Relaxed crystal structures

TlPO3 (P21/c), relaxed in HSE06:
{"group": "P2_1/n", "cell": {"a": 11.677, "b": 4.423, "c": 7.179, "beta": 100.11}, "sites": [["Tl", "4e", 0.4248, 0.2862, 0.7468], ["P", "4e", 0.2823, 0.2477, 0.13], ["O", "4e", 0.2132, 0.3691, 0.9521], ["O", "4e", 0.4009, 0.1287, 0.1252], ["O", "4e", 0.2982, 0.4958, 0.2961]]}

SnSiO3 (P21/c), relaxed in HSE06:
{"group": "P2_1/n", "cell": {"a": 10.836, "b": 4.959, "c": 6.158, "beta": 103.18}, "sites": [["Sn", "4e", 0.4345, 0.1117, 0.7309], ["Si", "4e", 0.2689, 0.2219, 0.1035], ["O", "4e", 0.1798, 0.2779, 0.8614], ["O", "4e", 0.407, 0.1235, 0.0659], ["O", "4e", 0.2874, 0.4918, 0.2578]]}

PbSiO3 (P2/c), relaxed in HSE06:
{"group": "P2/c", "cell": {"a": 11.361, "b": 7.11, "c": 13.129, "beta": 119.89}, "sites": [["Pb", "4g", 0.1312, 0.4486, 0.1782], ["Pb", "4g", 0.204, 0.1885, 0.8973], ["Pb", "4g", 0.4303, 0.1207, 0.3412], ["Si", "4g", 0.1388, 0.0938, 0.6045], ["Si", "4g", 0.2489, 0.3208, 0.4602], ["Si", "4g", 0.4643, 0.3679, 0.8454], ["O", "2a", 0, 0, 0], ["O", "2f", 0.5, 0.7288, 0.25], ["O", "4g", 0.1064, 0.2148, 0.6937], ["O", "4g", 0.1449, 0.4629, 0.3583], ["O", "4g", 0.1813, 0.2577, 0.5398], ["O", "4g", 0.2475, 0.0711, 0.1644], ["O", "4g", 0.2783, 0.1372, 0.4041], ["O", "4g", 0.3634, 0.4553, 0.2892], ["O", "4g", 0.3884, 0.4374, 0.5452], ["O", "4g", 0.4018, 0.2043, 0.8903]]}

ScSbO3 (R3m), relaxed in HSE06:
{"group": "R3m", "cell": {"a": 5.844, "c": 7.505}, "sites": [["Sc", "3a", 0, 0, 0], ["Sb", "3a", 0, 0, 0.3905], ["O", "9b", 0.8486, 0.1514, 0.2205]]}

TlPO3 (P-421c), relaxed in HSE06:
{"group": "P-42_1c", "cell": {"a": 7.738, "c": 11.499}, "sites": [["Tl", "4c", 0, 0, 0.3337], ["Tl", "4d", 0, 0.5, 0.2831], ["P", "8e", 0.1559, 0.2149, 0.0293], ["O", "8e", 0.233, 0.1987, 0.1474], ["O", "8e", 0.1962, 0.3695, 0.9577], ["O", "8e", 0.9506, 0.1973, 0.0501]]}

CuPO3 (I-4), relaxed in HSE06:
{"group": "I-4", "cell": {"a": 9.212, "c": 10.687}, "sites": [["Cu", "8g", 0.246, 0.17, 0.3121], ["P", "8g", 0.1769, 0.1277, 0.0348], ["O", "8g", 0.2347, 0.0807, 0.1583], ["O", "8g", 0.2534, 0.2459, 0.968], ["O", "8g", 0.0095, 0.1688, 0.0559]]}

AgPO3 (P21/c), relaxed in r2SCAN:
{"group": "P2_1/n", "cell": {"a": 11.635, "b": 5.839, "c": 7.8, "beta": 87.26}, "sites": [["Ag", "4e", 0.1766, 0.7797, 0.615], ["Ag", "4e", 1.0257, 0.4437, 0.8128], ["P", "4e", 0.255, 0.2666, 0.4799], ["P", "4e", 0.0912, 0.0366, 0.2541], ["O", "4e", 0.1506, 0.24, 0.3549], ["O", "4e", 0.3157, 0.492, 0.4017], ["O", "4e", 0.331, 0.0604, 0.4683], ["O", "4e", 0.2047, 0.3377, 0.6524], ["O", "4e", 0.0798, 0.8248, 0.362], ["O", "4e", 0.9867, 0.1388, 0.182]]}

PbCO3 (Pnma), relaxed in r2SCAN:
{"group": "Pmcn", "cell": {"a": 5.189, "b": 8.528, "c": 6.094}, "sites": [["Pb", "4c", 0.25, 0.4169, 0.7541], ["C", "4c", 0.25, 0.7604, 0.9114], ["O", "4c", 0.25, 0.9113, 0.903], ["O", "8d", 0.4649, 0.6846, 0.9094]]}
